Relaxed structures: Pnna GeAsSe(001) on Fd-3m Ca2Ta2O7(100)

2 cells of GeAsSe(001) on 2 of Ca2Ta2O7(100), with [010] along [001]; the film is strained by +2.3% and +2.2% in the plane and −2.0% along its normal. The learned potential PET-MAD placed the film on the substrate, for up to three pairs of terminations. DFT then relaxed up to 6 Å on each side of the interface, with the rest of the substrate held and the rest of the film rigid, and the same atoms of each slab alone.

The interface (32 As, 28 Ca, 32 Ge, 98 O, 32 Se and 28 Ta atoms), relaxed in r2SCAN+rVV10:
250
Lattice="7.3624 7.3624 0 -7.3624 7.3624 0 0 0 56" pbc="T T F"
O -1.164 1.762 6.899
O -1.164 9.124 6.899
Ca -3.32 9.028 8.22
Ca 4.042 9.028 8.22
Ta -0.045 1.799 8.311
Ta -0.045 9.161 8.311
O 0.443 3.461 8.784
O -5.906 7.99 8.845
O 1.456 7.99 8.845
O 0.443 10.823 8.784
O -1.252 5.891 9.398
O -1.252 13.253 9.398
O -3.66 10.635 9.452
O 3.702 10.635 9.452
O -1.382 1.492 9.569
O -1.382 8.855 9.569
O -3.598 7.368 9.942
O 3.764 7.368 9.942
Ca -1.735 3.789 10.485
Ca -1.735 11.152 10.485
Ca 1.924 3.752 10.639
Ta -1.717 7.126 10.584
Ta 5.646 7.126 10.584
Ca 1.924 11.115 10.639
Ta -5.381 7.48 10.672
Ta 1.981 7.48 10.672
O -7.229 7.338 11.32
O 0.133 7.338 11.32
O -5.025 5.907 11.728
O 2.337 5.907 11.728
O -5.106 8.913 11.799
O 2.256 8.913 11.799
O 0.037 3.694 11.925
O 0.037 11.056 11.925
O -2.198 5.869 11.971
O 5.164 5.869 11.971
O -2.213 8.705 12.023
O 5.15 8.705 12.023
O -3.694 3.697 12.541
O 3.668 3.697 12.541
Ca -0.01 1.842 13.183
Ta -3.67 5.524 13.235
Ca -0.008 5.497 13.234
Ta 3.693 5.524 13.235
Ta -3.573 9.22 13.183
Ca -0.01 9.204 13.183
Ta 3.79 9.22 13.183
Ca -0.008 12.86 13.234
O -3.681 7.362 13.914
O 3.681 7.362 13.914
O 0 0 14.509
O -2.261 2.261 14.509
O 2.261 2.261 14.509
O -5.101 5.101 14.509
O -2.261 5.101 14.509
O 2.261 5.101 14.509
O 5.101 5.101 14.509
O 0 7.362 14.509
O -2.261 9.624 14.509
O 2.261 9.624 14.509
O 0 3.681 15.104
O 0 11.044 15.104
Ta -1.841 3.681 15.81
Ta 1.841 3.681 15.81
Ca -5.522 7.362 15.81
Ca -1.841 7.362 15.81
Ca 1.841 7.362 15.81
Ca 5.522 7.362 15.81
Ta -1.841 11.044 15.81
Ta 1.841 11.044 15.81
O -3.681 3.681 16.517
O 3.681 3.681 16.517
O -1.42 2.261 17.112
O 1.42 2.261 17.112
O -1.42 5.101 17.112
O 1.42 5.101 17.112
O -3.681 7.362 17.112
O 3.681 7.362 17.112
O -1.42 9.624 17.112
O 1.42 9.624 17.112
O -1.42 12.463 17.112
O 1.42 12.463 17.112
O 0 0 17.707
O 0 7.362 17.707
Ta 0 1.841 18.413
Ca -3.681 5.522 18.413
Ta 0 5.522 18.413
Ca 3.681 5.522 18.413
Ca -3.681 9.203 18.413
Ta 0 9.203 18.413
Ca 3.681 9.203 18.413
Ta 0 12.884 18.413
O 0 3.681 19.12
O 0 11.044 19.12
O -1.42 1.42 19.715
O 1.42 1.42 19.715
O -3.681 3.681 19.715
O 3.681 3.681 19.715
O -5.942 5.943 19.715
O -1.42 5.942 19.715
O 1.42 5.943 19.715
O 5.943 5.943 19.715
O -1.42 8.782 19.715
O 1.42 8.782 19.715
O -3.681 7.362 20.31
O 3.681 7.362 20.31
Ca -1.806 3.726 20.97
Ca 1.837 3.71 21.002
Ta -5.527 7.25 21.049
Ta 1.833 7.258 21.038
Ta 5.525 7.346 20.995
Ta -1.84 7.362 20.996
Ca -1.826 11.075 21
Ca 1.833 11.078 21.029
O -0.013 0.035 21.668
O -0.011 7.372 21.687
O -2.218 5.895 22.248
O -0.002 3.698 22.267
O -5.051 5.939 22.295
O 2.309 5.936 22.266
O 5.152 5.932 22.292
O -0.003 11.056 22.279
O -5.219 8.842 22.36
O -2.205 8.773 22.422
O 2.152 8.824 22.384
O 5.12 8.764 22.456
O -3.629 10.996 22.855
O 3.661 10.976 23.066
Ca -0.074 1.815 23.512
Ta 3.565 9.078 23.533
Ta -3.793 9.168 23.474
Ca -0.062 9.163 23.544
Ta 3.912 5.44 23.721
Ta -3.39 5.479 23.738
Ca -0.014 5.495 23.686
Ca -0.079 12.796 23.776
O -3.613 7.393 24.229
O 3.679 7.317 24.308
O -6.969 7.413 24.696
O 0.446 7.418 24.739
O 2.259 5.033 24.809
O -2.067 5.088 24.848
O -2.177 12.334 24.867
O -4.958 5.245 25.032
O -4.468 9.65 25.225
O 0.289 10.789 25.266
O 0.151 3.302 25.367
O 3.002 9.56 25.365
Ca -5.299 7.401 25.869
Ta 1.935 11.045 25.948
Ta 1.738 3.727 26.065
Ca 1.936 7.041 26.118
O 1.555 4.966 27.383
O 1.976 11.564 27.686
Se -0.156 9.695 28.2
Se 4.333 6.298 28.303
Se -4.071 9.903 28.323
Se -0.985 6.325 28.361
As 4.302 9.944 28.464
As -0.618 2.51 28.58
As -4.424 6.318 28.728
As 0.479 13.654 28.686
Ge 3.588 4.486 29.687
Ge 0.03 11.485 29.8
Ge -0.319 4.59 29.864
Ge 3.769 7.994 29.913
Ge -0.361 8.05 29.852
Ge -3.741 4.354 30.07
Ge -4.008 8.276 30.163
Ge -0.16 0.739 30.261
As 1.705 5.061 31.203
As 1.685 7.52 31.218
As -1.946 11.289 31.305
Se 1.762 11.053 31.392
As -2.036 8.813 31.533
Se -1.983 4.787 31.6
Se 5.351 7.699 31.68
Se -5.751 8.774 31.694
Se -0.188 3.108 34.133
Se -3.869 6.789 34.133
Se 3.582 9.512 34.131
Se -0.099 13.193 34.131
As 3.541 5.707 34.377
As -0.151 6.914 34.383
As -0.141 9.389 34.377
As -3.832 10.595 34.383
Ge -1.987 2.636 35.606
Ge -5.668 6.317 35.606
Ge 1.519 2.796 35.775
Ge 5.553 6.139 35.772
Ge -2.162 6.478 35.775
Ge 1.871 9.821 35.772
Ge 1.696 6.304 35.942
Ge -1.985 9.985 35.942
As -2.585 4.481 37.183
As 5.989 8.146 37.173
As -6.266 8.162 37.183
As 2.307 11.827 37.173
Se 1.185 4.514 37.412
Se 2.205 8.101 37.407
Se -2.496 8.195 37.412
Se -1.476 11.782 37.407
Se 4.045 6.243 39.945
Se -0.651 6.336 39.94
Se 0.364 9.924 39.945
Se -4.333 10.017 39.94
As -0.748 2.625 40.172
As -4.429 6.306 40.172
As 4.141 9.965 40.181
As 0.46 13.646 40.181
Ge 3.533 4.447 41.411
Ge -0.148 8.129 41.411
Ge -0.324 4.621 41.582
Ge 3.705 7.962 41.582
Ge -4.005 8.303 41.582
Ge 0.024 11.643 41.582
Ge -0.149 0.776 41.743
Ge -3.83 4.458 41.743
As 1.689 5.055 42.972
As 1.696 7.527 42.977
As -1.992 8.736 42.972
As -1.986 11.209 42.977
Se -2.035 4.928 43.221
Se 5.419 7.659 43.219
Se -5.716 8.61 43.221
Se 1.738 11.34 43.219
Se -0.186 3.139 45.748
Se -3.867 6.821 45.748
Se 3.579 9.452 45.748
Se -0.103 13.134 45.748
As 3.548 5.692 46.031
As -0.156 6.897 46.034
As -0.133 9.373 46.031
As -3.837 10.578 46.034
Ge -1.985 2.614 47.196
Ge -5.666 6.295 47.196
Ge 1.504 2.801 47.41
Ge 5.57 6.11 47.407
Ge -2.177 6.482 47.41
Ge 1.889 9.791 47.407
Ge 1.699 6.294 47.599
Ge -1.982 9.976 47.599
As -2.598 4.455 48.774
As -6.279 8.136 48.774
As 5.99 8.137 48.775
As 2.308 11.818 48.775
Se 1.213 4.502 49.067
Se 2.176 8.092 49.065
Se -2.468 8.183 49.067
Se -1.505 11.774 49.065

The strained slab of Pnna GeAsSe(001) alone (32 As, 32 Ge and 32 Se atoms), relaxed in r2SCAN+rVV10:
96
Lattice="7.3624 7.3624 0 -7.3624 7.3624 0 0 0 34.56" pbc="T T F"
Se 4.049 6.274 6.894
Se -0.631 6.35 6.892
Se -4.312 10.031 6.892
Se 0.368 9.955 6.893
As -0.743 2.633 7.178
As -4.425 6.314 7.178
As 4.158 9.994 7.18
As 0.476 13.675 7.179
Ge 3.55 4.471 8.35
Ge -0.132 8.152 8.35
Ge -0.317 4.654 8.547
Ge 3.734 7.971 8.547
Ge -3.999 8.335 8.548
Ge 0.053 11.652 8.547
Ge -0.132 0.792 8.758
Ge -3.814 4.473 8.758
As 1.702 5.077 9.926
As 1.715 7.546 9.926
As -1.979 8.758 9.926
As -1.966 11.227 9.926
Se -2.009 4.995 10.203
Se 5.426 7.632 10.203
Se -5.69 8.676 10.203
Se 1.744 11.313 10.202
Se -0.176 3.109 12.739
Se -3.857 6.79 12.739
Se 3.595 9.512 12.737
Se -0.086 13.193 12.737
As 3.553 5.708 12.984
As -0.138 6.915 12.989
As -0.128 9.389 12.984
As -3.819 10.596 12.989
Ge -1.974 2.637 14.212
Ge -5.655 6.318 14.212
Ge 1.532 2.797 14.382
Ge 5.565 6.14 14.378
Ge -2.149 6.478 14.382
Ge 1.884 9.821 14.378
Ge 1.708 6.304 14.549
Ge -1.973 9.986 14.549
As -2.572 4.481 15.79
As 6.001 8.146 15.779
As -6.253 8.163 15.79
As 2.32 11.828 15.779
Se 1.197 4.514 16.019
Se 2.218 8.101 16.013
Se -2.484 8.195 16.019
Se -1.463 11.782 16.013
Se -0.639 6.337 18.547
Se -4.32 10.018 18.547
Se 4.057 6.244 18.552
Se 0.376 9.925 18.552
As -0.736 2.626 18.778
As -4.417 6.307 18.778
As 4.154 9.965 18.787
As 0.473 13.646 18.787
Ge 3.545 4.448 20.017
Ge -0.136 8.129 20.017
Ge -0.311 4.622 20.188
Ge 3.718 7.962 20.189
Ge -3.992 8.303 20.188
Ge 0.037 11.643 20.189
Ge -0.137 0.777 20.35
Ge -3.818 4.458 20.35
As 1.702 5.055 21.579
As 1.708 7.528 21.583
As -1.979 8.736 21.579
As -1.973 11.209 21.583
Se -2.022 4.929 21.827
Se 5.432 7.659 21.826
Se -5.704 8.61 21.827
Se 1.751 11.341 21.826
Se -0.173 3.14 24.355
Se -3.854 6.821 24.355
Se 3.591 9.453 24.354
Se -0.09 13.134 24.354
As 3.561 5.692 24.637
As -0.143 6.897 24.641
As -0.12 9.373 24.637
As -3.825 10.578 24.641
Ge -1.972 2.614 25.802
Ge -5.653 6.295 25.802
Ge 1.517 2.802 26.016
Ge 5.582 6.111 26.013
Ge -2.164 6.483 26.016
Ge 1.901 9.792 26.013
Ge 1.711 6.295 26.206
Ge -1.97 9.976 26.206
As -2.585 4.455 27.381
As -6.266 8.136 27.381
As 6.002 8.137 27.382
As 2.321 11.818 27.382
Se 1.226 4.502 27.674
Se 2.189 8.093 27.671
Se -2.455 8.183 27.674
Se -1.492 11.774 27.671
